Relaxed structures from a DFT study of Nb on Se's site in free-standing monolayer 2H-WSe2

They can include metastable forms and reference structures, such as a clean host or a free molecule. Learned potentials proposed many of the starting structures, and made any amorphous part.

A slab (NbSe71W36, charge +2, net moment 1 μB), relaxed in r2SCAN+rVV10:
108
Lattice="19.7951 0 0 -9.8975 17.143 0 0 0 19" pbc="T T F"
Se 0.012 1.898 7.678
Se 3.353 1.869 7.846
Se 1.646 4.838 7.824
Se -8.191 16.162 7.846
Se 8.18 16.155 7.825
Se 16.511 1.915 7.91
Se -1.651 4.743 7.91
Se 4.967 4.761 7.925
Se 3.308 7.63 7.935
Se -0.009 7.652 7.923
Se 1.647 10.489 7.947
Se 3.287 13.329 7.947
Se 6.593 13.32 7.935
Se 9.907 13.318 7.925
Se -4.917 16.172 7.939
Se 4.916 16.181 7.923
Se 6.609 1.914 7.957
Se 9.906 1.91 7.977
Se 13.202 1.912 7.959
Se 8.26 4.76 7.968
Se 11.556 4.763 7.978
Se 14.852 4.758 7.963
Se -3.303 7.611 7.96
Se 6.609 7.62 7.957
Se 9.909 7.612 7.973
Se 13.2 7.611 7.978
Se -4.949 10.466 7.977
Se -1.66 10.481 7.962
Se 4.953 10.474 7.952
Se 8.252 10.467 7.957
Se 11.555 10.467 7.968
Se -6.602 13.32 7.957
Se -3.3 13.329 7.967
Se -0.005 13.336 7.965
Se -1.647 16.193 7.967
Se 1.64 16.197 7.961
W -0.008 0.039 9.394
W 1.612 2.844 9.394
W 16.501 0.003 9.543
W -1.491 2.765 9.53
W -0.001 5.708 9.543
W 3.298 0 9.553
W 6.591 0.007 9.624
W 9.895 0.002 9.638
W 13.202 0.003 9.617
W 14.878 2.847 9.612
W 4.915 2.862 9.585
W 8.247 2.86 9.637
W 11.563 2.859 9.642
W -3.275 5.691 9.612
W 3.293 5.69 9.568
W 6.596 5.712 9.62
W 9.901 5.71 9.643
W 13.211 5.706 9.643
W -1.65 8.565 9.618
W 1.649 8.575 9.6
W 4.949 8.567 9.617
W 8.254 8.568 9.631
W 11.552 8.57 9.643
W 14.852 8.557 9.643
W -3.302 11.43 9.638
W -0.003 11.425 9.626
W 3.302 11.427 9.618
W 6.603 11.43 9.617
W 9.898 11.431 9.62
W 13.194 11.428 9.638
W -4.959 14.288 9.624
W -1.654 14.288 9.634
W 1.651 14.29 9.626
W 4.946 14.284 9.6
W 8.265 14.303 9.568
W 11.526 14.313 9.585
Se 3.188 1.894 11.243
Se 16.616 1.88 11.23
Se -1.568 4.669 11.231
Se 1.596 4.681 11.183
Se -8.295 16.293 11.244
Se 8.291 16.277 11.183
Nb 0.386 1.683 11.322
Se 6.559 1.918 11.28
Se 9.902 1.906 11.305
Se 13.234 1.899 11.293
Se 14.884 4.74 11.291
Se 4.923 4.756 11.261
Se 8.238 4.763 11.302
Se 11.558 4.759 11.312
Se -3.276 7.59 11.294
Se 0.009 7.589 11.252
Se 3.286 7.587 11.258
Se 6.593 7.616 11.29
Se 9.899 7.618 11.308
Se 13.204 7.611 11.312
Se -4.948 10.472 11.305
Se -1.647 10.466 11.295
Se 1.653 10.468 11.284
Se 4.952 10.474 11.284
Se 8.247 10.482 11.29
Se 11.541 10.484 11.302
Se -3.31 13.34 11.3
Se 0.003 13.331 11.294
Se 3.308 13.334 11.283
Se -6.63 13.36 11.28
Se 6.619 13.361 11.258
Se 9.889 13.358 11.261
Se -4.973 16.204 11.269
Se -1.661 16.196 11.3
Se 1.659 16.193 11.294
Se 4.979 16.197 11.251

A slab (NbSe71W36, charge +2, net moment 3 μB), relaxed in r2SCAN+rVV10:
108
Lattice="19.7951 0 0 -9.8975 17.143 0 0 0 19" pbc="T T F"
Se 0.008 1.9 7.612
Se 1.651 4.815 7.743
Se 8.205 16.162 7.744
Se 3.336 1.89 7.759
Se 16.509 1.918 7.795
Se -1.656 4.744 7.796
Se 4.955 4.767 7.836
Se -0.01 7.639 7.831
Se 3.309 7.624 7.85
Se 6.599 13.321 7.849
Se 9.897 13.324 7.838
Se -8.221 16.166 7.763
Se -4.922 16.174 7.813
Se 4.927 16.188 7.831
Se 6.599 1.917 7.852
Se 9.899 1.913 7.867
Se 13.202 1.914 7.851
Se 8.253 4.766 7.871
Se 11.548 4.762 7.871
Se 14.841 4.764 7.851
Se -3.305 7.611 7.851
Se 6.603 7.618 7.867
Se 9.897 7.619 7.875
Se 13.196 7.619 7.871
Se -4.957 10.471 7.868
Se -1.654 10.481 7.856
Se 1.65 10.479 7.851
Se 4.95 10.475 7.865
Se 8.251 10.472 7.867
Se 11.546 10.469 7.871
Se -6.61 13.326 7.853
Se -3.302 13.325 7.857
Se -0.005 13.335 7.858
Se 3.296 13.331 7.851
Se -1.644 16.196 7.856
Se 1.644 16.192 7.855
W -0.017 0.063 9.332
W 1.591 2.84 9.327
W -1.53 2.786 9.41
W -6.593 17.139 9.442
W 6.585 0.002 9.51
W 9.901 0.006 9.528
W 13.196 0.008 9.513
W 16.521 0.007 9.451
W 4.92 2.868 9.492
W 8.241 2.86 9.533
W 11.558 2.854 9.534
W 14.879 2.855 9.503
W -3.283 5.689 9.502
W 0.006 5.69 9.451
W 3.282 5.688 9.488
W 6.589 5.71 9.53
W 9.902 5.715 9.542
W 13.201 5.712 9.533
W -4.941 8.563 9.534
W -1.658 8.568 9.513
W 1.647 8.566 9.509
W 4.951 8.566 9.53
W 8.246 8.572 9.54
W 11.547 8.566 9.542
W -3.304 11.423 9.528
W 0.001 11.427 9.522
W 3.294 11.431 9.525
W 6.603 11.429 9.53
W 9.897 11.437 9.53
W 13.191 11.434 9.534
W -4.958 14.295 9.51
W -1.657 14.29 9.523
W 1.651 14.285 9.522
W 4.952 14.289 9.508
W 8.26 14.313 9.488
W 11.524 14.305 9.494
Se 3.181 1.881 11.133
Se 16.614 1.896 11.122
Se -1.586 4.664 11.12
Se 1.584 4.673 11.113
Se -8.288 16.306 11.134
Se 8.292 16.29 11.113
Se 6.561 1.909 11.175
Se 9.897 1.906 11.198
Se 13.234 1.905 11.185
Se 14.872 4.746 11.181
Se 4.919 4.753 11.175
Se 8.241 4.761 11.202
Se 11.556 4.755 11.205
Se -3.282 7.586 11.185
Se -0.004 7.582 11.152
Se 3.283 7.589 11.172
Se 6.591 7.613 11.202
Se 9.895 7.619 11.211
Se 13.207 7.614 11.205
Se -4.951 10.475 11.199
Se -1.647 10.468 11.189
Se 1.647 10.464 11.188
Se 4.944 10.478 11.193
Se 8.249 10.485 11.202
Se 11.544 10.482 11.202
Se -3.311 13.338 11.186
Se -0.004 13.335 11.188
Se 3.308 13.341 11.187
Se -6.621 13.364 11.177
Se 6.615 13.361 11.173
Se 9.889 13.363 11.176
Se -4.973 16.204 11.161
Se -1.66 16.199 11.185
Se 1.658 16.192 11.188
Se 4.979 16.212 11.151
Nb 0.423 1.674 11.388

A slab (NbSe71W36, charge +1), relaxed in r2SCAN+rVV10:
108
Lattice="19.7951 0 0 -9.8975 17.143 0 0 0 19" pbc="T T F"
Se 0.001 1.904 7.678
Se 3.34 1.878 7.872
Se 16.462 1.882 7.876
Se -1.648 4.803 7.876
Se 1.647 4.81 7.87
Se -0.001 7.659 7.939
Se -8.206 16.169 7.872
Se -4.913 16.17 7.941
Se 4.913 16.17 7.937
Se 8.205 16.168 7.869
Se 6.605 1.911 7.969
Se 9.898 1.91 7.985
Se 13.192 1.911 7.967
Se 4.955 4.764 7.955
Se 8.251 4.763 7.986
Se 11.546 4.763 7.986
Se 14.842 4.764 7.957
Se -3.308 7.62 7.968
Se 3.308 7.622 7.965
Se 6.602 7.619 7.985
Se 9.899 7.618 7.991
Se 13.194 7.619 7.986
Se -4.953 10.473 7.986
Se -1.655 10.483 7.975
Se 1.653 10.484 7.974
Se 4.953 10.473 7.983
Se 8.249 10.472 7.984
Se 11.547 10.472 7.986
Se -6.601 13.324 7.969
Se -3.295 13.325 7.977
Se -0.001 13.333 7.979
Se 3.294 13.325 7.973
Se 6.6 13.324 7.965
Se 9.899 13.326 7.954
Se -1.641 16.19 7.976
Se 1.64 16.19 7.974
W -0.001 0.089 9.447
W 1.572 2.812 9.447
W -1.563 2.807 9.458
W 6.595 0.002 9.629
W 9.898 0.003 9.646
W 13.2 0.001 9.627
W 4.917 2.855 9.604
W 8.242 2.858 9.649
W 11.554 2.857 9.648
W 14.878 2.855 9.605
W -3.281 5.687 9.605
W -0.001 5.718 9.553
W 3.283 5.689 9.602
W 6.591 5.709 9.643
W 13.205 5.709 9.645
W -4.946 8.565 9.649
W -1.649 8.567 9.628
W 1.65 8.567 9.626
W 4.947 8.565 9.646
W -6.602 11.433 9.649
W -3.302 11.426 9.647
W 0 11.426 9.642
W 3.302 11.427 9.644
W 6.602 11.433 9.646
W 9.898 11.437 9.643
W -8.262 14.313 9.604
W -4.953 14.287 9.629
W -1.651 14.286 9.644
W 1.651 14.286 9.642
W 4.952 14.287 9.625
W 8.261 14.312 9.601
W -6.595 17.141 9.554
W 6.594 17.141 9.552
W 9.898 5.714 9.656
W 8.249 8.571 9.654
W 11.548 8.57 9.656
Se 3.183 1.888 11.225
Se 16.612 1.886 11.223
Se -1.576 4.67 11.225
Se 1.579 4.672 11.219
Se -8.292 16.299 11.225
Se 8.29 16.296 11.219
Nb 0.025 1.891 11.317
Se 6.56 1.908 11.291
Se 9.898 1.906 11.313
Se 13.236 1.906 11.291
Se 4.919 4.745 11.284
Se 14.877 4.743 11.286
Se 8.239 4.759 11.315
Se 11.557 4.758 11.316
Se -3.281 7.584 11.291
Se 0.001 7.59 11.269
Se 3.283 7.584 11.289
Se 6.591 7.612 11.314
Se 9.897 7.619 11.322
Se 13.204 7.611 11.316
Se -4.95 10.474 11.314
Se -1.649 10.465 11.305
Se 1.65 10.466 11.304
Se 4.95 10.475 11.311
Se 8.25 10.485 11.314
Se 11.544 10.485 11.315
Se -3.308 13.338 11.306
Se 0 13.333 11.308
Se 3.308 13.338 11.303
Se -6.621 13.365 11.292
Se 6.62 13.365 11.288
Se 9.896 13.367 11.283
Se -4.974 16.205 11.271
Se -1.658 16.195 11.306
Se 1.659 16.195 11.304
Se 4.974 16.204 11.268

A slab (NbSe71W36, charge +1), relaxed in r2SCAN+rVV10:
108
Lattice="19.7951 0 0 -9.8975 17.143 0 0 0 19" pbc="T T F"
Se 0 1.908 7.675
Se 3.338 1.883 7.871
Se 16.457 1.882 7.871
Se -1.647 4.813 7.873
Se 1.648 4.812 7.873
Se 0.001 7.665 7.941
Se -8.207 16.172 7.871
Se -4.912 16.173 7.939
Se 4.913 16.173 7.939
Se 8.208 16.172 7.871
Se 6.606 1.914 7.967
Se 9.898 1.913 7.986
Se 13.19 1.914 7.967
Se 4.955 4.769 7.956
Se 8.251 4.768 7.987
Se 11.545 4.768 7.987
Se 14.841 4.769 7.956
Se -3.308 7.626 7.968
Se 3.309 7.626 7.969
Se 6.602 7.624 7.987
Se 9.898 7.623 7.993
Se 13.194 7.624 7.987
Se -4.953 10.478 7.987
Se -1.653 10.488 7.977
Se 1.654 10.488 7.977
Se 4.954 10.478 7.987
Se 8.249 10.477 7.988
Se 11.547 10.477 7.988
Se -6.6 13.328 7.968
Se -3.294 13.329 7.977
Se 0.001 13.337 7.982
Se 3.295 13.329 7.977
Se 6.601 13.328 7.968
Se 9.898 13.33 7.957
Se -1.64 16.194 7.976
Se 1.641 16.194 7.976
W 0.001 0.098 9.45
W -1.57 2.814 9.448
W 1.57 2.813 9.449
W 3.303 0 9.551
W 6.595 0.006 9.628
W 9.898 0.007 9.647
W 13.2 0.006 9.628
W 16.493 0 9.551
W 4.919 2.858 9.603
W 8.242 2.861 9.649
W 11.554 2.861 9.649
W 14.877 2.858 9.603
W -3.281 5.693 9.604
W 0.001 5.722 9.553
W 3.282 5.693 9.604
W 6.591 5.714 9.645
W 13.205 5.714 9.645
W -4.946 8.569 9.65
W -1.65 8.572 9.629
W 1.651 8.572 9.63
W 4.947 8.569 9.65
W -6.602 11.437 9.65
W -3.301 11.431 9.649
W 0.001 11.43 9.646
W 3.302 11.431 9.649
W 6.603 11.437 9.65
W 9.898 11.441 9.646
W -8.261 14.317 9.604
W -4.951 14.291 9.629
W -1.651 14.29 9.645
W 1.652 14.291 9.645
W 4.953 14.291 9.628
W 8.262 14.317 9.604
W 9.898 5.718 9.657
W 8.248 8.575 9.658
W 11.547 8.575 9.658
Se 3.185 1.891 11.22
Se 16.61 1.891 11.22
Se -1.577 4.673 11.223
Se 1.578 4.673 11.223
Se -8.291 16.303 11.222
Se 8.292 16.303 11.222
Nb -0.002 1.909 11.315
Se 6.56 1.911 11.291
Se 9.898 1.91 11.314
Se 13.236 1.911 11.291
Se 4.919 4.747 11.284
Se 14.877 4.747 11.284
Se 8.239 4.762 11.317
Se 11.557 4.762 11.317
Se -3.282 7.588 11.292
Se 0 7.594 11.271
Se 3.283 7.588 11.292
Se 6.592 7.615 11.318
Se 9.898 7.622 11.325
Se 13.204 7.615 11.317
Se -4.95 10.479 11.315
Se -1.649 10.47 11.308
Se 1.65 10.47 11.308
Se 4.951 10.479 11.315
Se 8.251 10.49 11.318
Se 11.545 10.49 11.318
Se -3.308 13.343 11.307
Se 0.001 13.338 11.311
Se 3.309 13.343 11.307
Se -6.62 13.37 11.292
Se 6.621 13.37 11.292
Se 9.898 13.373 11.285
Se -4.974 16.209 11.269
Se -1.658 16.2 11.307
Se 1.659 16.2 11.307
Se 4.975 16.209 11.269

A slab (NbSe71W36, charge +1, net moment 2 μB), relaxed in r2SCAN+rVV10:
108
Lattice="19.7951 0 0 -9.8975 17.143 0 0 0 19" pbc="T T F"
Se 0.011 1.897 7.619
Se 3.336 1.888 7.767
Se 16.508 1.918 7.8
Se -1.656 4.744 7.801
Se 1.652 4.817 7.751
Se 4.959 4.765 7.845
Se -0.007 7.639 7.838
Se 9.899 13.321 7.845
Se -8.216 16.166 7.768
Se -4.918 16.172 7.823
Se 4.927 16.186 7.837
Se 8.2 16.159 7.751
Se 6.6 1.918 7.862
Se 9.901 1.911 7.876
Se 13.199 1.912 7.859
Se 8.253 4.764 7.879
Se 11.548 4.763 7.88
Se 14.844 4.763 7.859
Se -3.305 7.612 7.859
Se 3.308 7.623 7.858
Se 6.604 7.62 7.876
Se 9.9 7.616 7.884
Se 13.195 7.616 7.88
Se -4.953 10.469 7.876
Se -1.656 10.479 7.865
Se 1.65 10.482 7.861
Se 4.952 10.473 7.872
Se 8.249 10.47 7.876
Se 11.547 10.469 7.879
Se -6.61 13.324 7.862
Se -3.3 13.326 7.866
Se -0.002 13.334 7.867
Se 3.294 13.329 7.861
Se 6.599 13.323 7.858
Se -1.644 16.194 7.866
Se 1.644 16.193 7.865
W -0.016 0.055 9.334
W 1.593 2.842 9.334
W -1.529 2.786 9.413
W -6.589 17.137 9.449
W 6.587 0.004 9.518
W 9.898 0.003 9.536
W 13.201 0.006 9.52
W 16.518 0.008 9.456
W 4.917 2.866 9.499
W 8.244 2.858 9.54
W 11.558 2.857 9.541
W 14.877 2.852 9.508
W -3.28 5.689 9.508
W 0.003 5.69 9.456
W 3.286 5.685 9.494
W 6.592 5.711 9.537
W 9.9 5.713 9.549
W 13.204 5.709 9.54
W -4.944 8.561 9.541
W -1.654 8.564 9.52
W 1.647 8.567 9.516
W 4.947 8.566 9.537
W 8.25 8.57 9.547
W 11.549 8.569 9.549
W -3.303 11.426 9.536
W -0.002 11.426 9.53
W 3.299 11.428 9.532
W 6.601 11.431 9.537
W 9.897 11.434 9.537
W 13.193 11.43 9.54
W -4.959 14.292 9.518
W -1.653 14.287 9.531
W 1.651 14.287 9.53
W 4.95 14.289 9.515
W 8.266 14.311 9.494
W 11.523 14.307 9.499
Se 3.182 1.879 11.141
Se 16.615 1.897 11.125
Se -1.584 4.661 11.125
Se 1.585 4.673 11.116
Se -8.285 16.304 11.141
Se 8.291 16.29 11.116
Se 6.561 1.911 11.181
Se 9.9 1.905 11.204
Se 13.234 1.904 11.19
Se 14.877 4.744 11.185
Se 4.922 4.752 11.181
Se 8.24 4.759 11.208
Se 11.558 4.757 11.211
Se -3.281 7.586 11.19
Se -0.002 7.581 11.158
Se 3.281 7.587 11.177
Se 6.591 7.614 11.207
Se 9.899 7.618 11.216
Se 13.206 7.611 11.21
Se -4.948 10.473 11.204
Se -1.649 10.465 11.194
Se 1.647 10.466 11.193
Se 4.947 10.477 11.201
Se 8.248 10.483 11.207
Se 11.545 10.483 11.208
Se -3.311 13.339 11.193
Se -0.001 13.333 11.195
Se 3.307 13.339 11.193
Se -6.623 13.361 11.181
Se 6.617 13.364 11.177
Se 9.891 13.36 11.18
Se -4.97 16.202 11.167
Se -1.661 16.197 11.193
Se 1.659 16.194 11.194
Se 4.981 16.21 11.158
Nb 0.427 1.657 11.381

A slab (NbSe71W36, net moment 1 μB), relaxed in r2SCAN+rVV10:
108
Lattice="19.7951 0 0 -9.8975 17.143 0 0 0 19" pbc="T T F"
Se 0 1.907 7.65
Se 3.342 1.873 7.8
Se 16.454 1.873 7.8
Se -1.653 4.81 7.793
Se 1.654 4.81 7.793
Se -8.243 16.185 7.837
Se 8.244 16.185 7.837
Se 6.608 1.906 7.894
Se 9.898 1.907 7.912
Se 13.189 1.906 7.894
Se 4.954 4.766 7.883
Se 8.251 4.764 7.916
Se 11.546 4.764 7.916
Se 14.842 4.766 7.883
Se -3.31 7.619 7.899
Se 3.311 7.619 7.899
Se 6.602 7.621 7.92
Se 9.898 7.621 7.926
Se 13.194 7.621 7.92
Se 0 7.665 7.857
Se -4.955 10.476 7.919
Se -1.655 10.485 7.905
Se 1.656 10.485 7.905
Se 4.956 10.476 7.919
Se 8.25 10.476 7.924
Se 11.546 10.476 7.924
Se -6.605 13.331 7.906
Se -3.297 13.326 7.908
Se 0 13.332 7.909
Se 3.298 13.326 7.907
Se 6.606 13.33 7.906
Se 9.898 13.329 7.899
Se -4.927 16.17 7.874
Se -1.642 16.187 7.904
Se 1.643 16.187 7.904
Se 4.928 16.17 7.874
W 0 0.116 9.45
W -1.585 2.832 9.372
W 1.587 2.832 9.372
W 4.925 2.854 9.527
W 14.871 2.854 9.527
W -3.28 5.686 9.532
W 0 5.73 9.476
W 3.281 5.686 9.532
W -8.262 14.311 9.549
W 8.263 14.311 9.549
W -6.602 17.138 9.495
W 6.603 17.137 9.495
W 9.898 0 9.573
W 13.202 -0.002 9.555
W 8.243 2.855 9.575
W 11.553 2.854 9.575
W 6.59 5.709 9.574
W 9.898 5.713 9.586
W 13.206 5.709 9.574
W -4.945 8.566 9.58
W -1.647 8.567 9.554
W 1.648 8.567 9.554
W 4.946 8.566 9.58
W 8.248 8.571 9.591
W 11.548 8.571 9.591
W -6.601 11.436 9.584
W -3.301 11.428 9.578
W 0 11.426 9.572
W 3.302 11.428 9.578
W 6.602 11.435 9.584
W 9.898 11.437 9.583
W -4.951 14.287 9.562
W -1.65 14.285 9.573
W 1.651 14.285 9.573
W 4.952 14.287 9.562
W -3.303 17.141 9.555
Se 3.187 1.895 11.137
Se 16.609 1.895 11.137
Se 6.561 1.905 11.216
Se 9.898 1.903 11.239
Se 13.235 1.905 11.216
Se -1.56 4.664 11.156
Se 1.561 4.664 11.155
Se 4.918 4.74 11.212
Se 14.878 4.74 11.212
Se 8.238 4.755 11.243
Se 11.558 4.755 11.243
Se -3.279 7.582 11.218
Se 0.001 7.593 11.197
Se 3.28 7.582 11.218
Se 6.589 7.61 11.247
Se 13.207 7.61 11.247
Se -4.947 10.475 11.245
Se -1.648 10.464 11.233
Se 1.649 10.464 11.233
Se 4.948 10.475 11.245
Se -3.306 13.338 11.237
Se 0 13.332 11.237
Se 3.306 13.338 11.237
Se -6.616 13.365 11.229
Se 6.617 13.365 11.229
Se 9.898 13.366 11.228
Se -4.974 16.206 11.202
Se -1.658 16.195 11.232
Se 1.659 16.195 11.232
Se 4.975 16.206 11.202
Se -8.296 16.295 11.171
Se 8.297 16.294 11.172
Nb 0.001 2.129 11.35
Se 9.898 7.617 11.255
Se 8.249 10.485 11.251
Se 11.547 10.485 11.251

A slab (NbSe71W36, charge +1), relaxed in HSE06:
108
Lattice="19.7233 0 0 -9.8616 17.0809 0 0 0 19" pbc="T T F"
Se 0 1.898 7.681
Se 3.328 1.873 7.87
Se 16.398 1.874 7.873
Se -1.643 4.789 7.873
Se 1.642 4.792 7.87
Se 0 7.632 7.94
Se -8.178 16.11 7.872
Se -4.895 16.111 7.94
Se 4.896 16.111 7.94
Se 8.178 16.11 7.872
Se 6.58 1.904 7.969
Se 9.862 1.903 7.987
Se 13.144 1.905 7.969
Se 4.937 4.748 7.957
Se 8.221 4.747 7.988
Se 11.503 4.747 7.989
Se 14.786 4.748 7.958
Se -3.296 7.592 7.97
Se 3.296 7.593 7.969
Se 6.578 7.592 7.988
Se 9.862 7.591 7.994
Se 13.146 7.592 7.989
Se -4.935 10.435 7.987
Se -1.648 10.446 7.977
Se 1.648 10.446 7.976
Se 4.935 10.436 7.986
Se 8.219 10.435 7.988
Se 11.505 10.435 7.989
Se -6.578 13.277 7.97
Se -3.283 13.277 7.977
Se 0 13.285 7.981
Se 3.282 13.277 7.976
Se 6.578 13.277 7.969
Se 9.862 13.278 7.958
Se -1.635 16.131 7.977
Se 1.635 16.131 7.976
W 0 0.091 9.447
W -1.563 2.8 9.449
W 1.567 2.802 9.444
W 0 5.696 9.549
W -6.572 17.079 9.549
W 6.572 17.079 9.549
W 6.571 0.001 9.625
W 9.862 0.003 9.644
W 13.153 0.001 9.625
W 4.899 2.845 9.601
W 8.212 2.847 9.646
W 11.512 2.847 9.647
W 14.824 2.845 9.603
W -3.27 5.666 9.603
W 3.271 5.667 9.601
W 6.567 5.689 9.643
W 13.157 5.689 9.644
W -4.928 8.534 9.647
W -1.643 8.536 9.626
W 1.643 8.536 9.625
W 4.928 8.534 9.646
W -6.578 11.392 9.647
W -3.29 11.385 9.645
W 0 11.385 9.641
W 3.29 11.385 9.644
W 6.578 11.392 9.646
W 9.862 11.396 9.643
W -4.934 14.236 9.626
W -1.645 14.235 9.642
W 1.645 14.235 9.641
W 4.934 14.236 9.625
W -8.233 14.262 9.603
W 8.233 14.262 9.602
W 9.862 5.693 9.655
W 8.218 8.54 9.655
W 11.505 8.54 9.655
Se 3.172 1.88 11.216
Se 16.551 1.879 11.216
Se -1.57 4.653 11.218
Se 1.571 4.654 11.215
Se -8.26 16.241 11.218
Se 8.26 16.24 11.216
Nb 0.011 1.899 11.316
Se 6.536 1.9 11.284
Se 9.862 1.899 11.308
Se 13.188 1.9 11.285
Se 4.901 4.727 11.28
Se 8.208 4.741 11.311
Se 11.515 4.741 11.311
Se 14.822 4.727 11.281
Se -3.27 7.556 11.286
Se 0 7.562 11.263
Se 3.27 7.556 11.284
Se 6.567 7.584 11.311
Se 9.862 7.591 11.319
Se 13.156 7.584 11.312
Se -4.932 10.437 11.308
Se -1.643 10.428 11.3
Se 1.644 10.427 11.3
Se 4.932 10.437 11.307
Se 8.22 10.448 11.311
Se 11.503 10.448 11.312
Se -6.596 13.317 11.285
Se -3.296 13.29 11.3
Se 0 13.285 11.303
Se 3.296 13.29 11.299
Se 6.596 13.317 11.284
Se 9.861 13.319 11.281
Se -4.956 16.147 11.263
Se -1.653 16.137 11.3
Se 1.653 16.137 11.3
Se 4.956 16.146 11.263

A slab (NbSe71W36, net moment 1 μB), relaxed in HSE06:
108
Lattice="19.7233 0 0 -9.8616 17.0809 0 0 0 19" pbc="T T F"
Se 0 1.903 7.65
Se 3.331 1.864 7.789
Se 16.392 1.864 7.788
Se -1.649 4.796 7.778
Se 1.649 4.796 7.778
Se 0 7.635 7.85
Se -8.219 16.129 7.833
Se 8.22 16.129 7.833
Se 6.583 1.899 7.882
Se 9.862 1.899 7.899
Se 13.14 1.899 7.881
Se 4.936 4.749 7.873
Se 8.22 4.747 7.904
Se 11.503 4.747 7.904
Se 14.787 4.749 7.872
Se -3.299 7.59 7.889
Se 3.299 7.59 7.89
Se 6.578 7.594 7.908
Se 9.862 7.594 7.915
Se 13.145 7.595 7.908
Se -4.938 10.438 7.908
Se -1.649 10.446 7.894
Se 1.65 10.446 7.894
Se 4.938 10.438 7.909
Se 8.22 10.439 7.914
Se 11.503 10.439 7.914
Se -6.583 13.284 7.897
Se -3.286 13.277 7.896
Se 0 13.283 7.897
Se 3.287 13.277 7.896
Se 6.584 13.284 7.897
Se 9.862 13.282 7.892
Se -4.911 16.111 7.864
Se -1.637 16.127 7.891
Se 1.638 16.127 7.891
Se 4.912 16.111 7.864
W 0.001 0.118 9.447
W -1.588 2.832 9.354
W 1.588 2.832 9.355
W 4.908 2.845 9.513
W 14.815 2.845 9.512
W -3.269 5.664 9.519
W 0 5.701 9.461
W 3.269 5.663 9.52
W -1.643 8.535 9.54
W 1.643 8.535 9.541
W -4.933 14.235 9.548
W 4.934 14.236 9.549
W -8.234 14.259 9.539
W 8.234 14.26 9.54
W -6.58 17.074 9.483
W -3.292 17.079 9.54
W 3.292 17.079 9.539
W 6.58 17.075 9.483
W 9.862 -0.001 9.556
W 8.213 2.844 9.559
W 11.51 2.844 9.558
W 6.566 5.689 9.559
W 9.862 5.693 9.57
W 13.157 5.689 9.558
W -4.929 8.535 9.566
W 4.929 8.535 9.566
W 8.218 8.54 9.576
W 11.506 8.54 9.576
W -6.578 11.394 9.57
W -3.289 11.386 9.563
W 0 11.384 9.557
W 3.29 11.386 9.563
W 6.578 11.394 9.571
W 9.862 11.396 9.571
W -1.645 14.232 9.557
W 1.645 14.232 9.557
Se 3.179 1.889 11.118
Se 16.545 1.89 11.116
Se -1.555 4.647 11.142
Se 1.555 4.648 11.143
Se 6.539 1.898 11.197
Se 9.862 1.896 11.219
Se 13.185 1.898 11.196
Se 4.902 4.723 11.195
Se 8.209 4.738 11.223
Se 11.515 4.738 11.223
Se 14.821 4.723 11.194
Se -3.269 7.554 11.2
Se 0 7.562 11.177
Se 3.269 7.554 11.201
Se 6.566 7.582 11.229
Se 9.862 7.588 11.236
Se 13.157 7.582 11.228
Se -4.93 10.437 11.227
Se -1.642 10.425 11.215
Se 1.643 10.426 11.215
Se 4.93 10.437 11.228
Se 8.218 10.446 11.234
Se 11.505 10.446 11.234
Se -6.591 13.316 11.213
Se -3.293 13.289 11.218
Se 0 13.283 11.218
Se 3.294 13.29 11.219
Se 6.592 13.316 11.213
Se 9.862 13.316 11.215
Se -4.955 16.147 11.185
Se -1.652 16.136 11.213
Se 1.653 16.136 11.213
Se 4.955 16.148 11.185
Se -8.263 16.234 11.158
Se 8.263 16.235 11.159
Nb 0 2.176 11.35
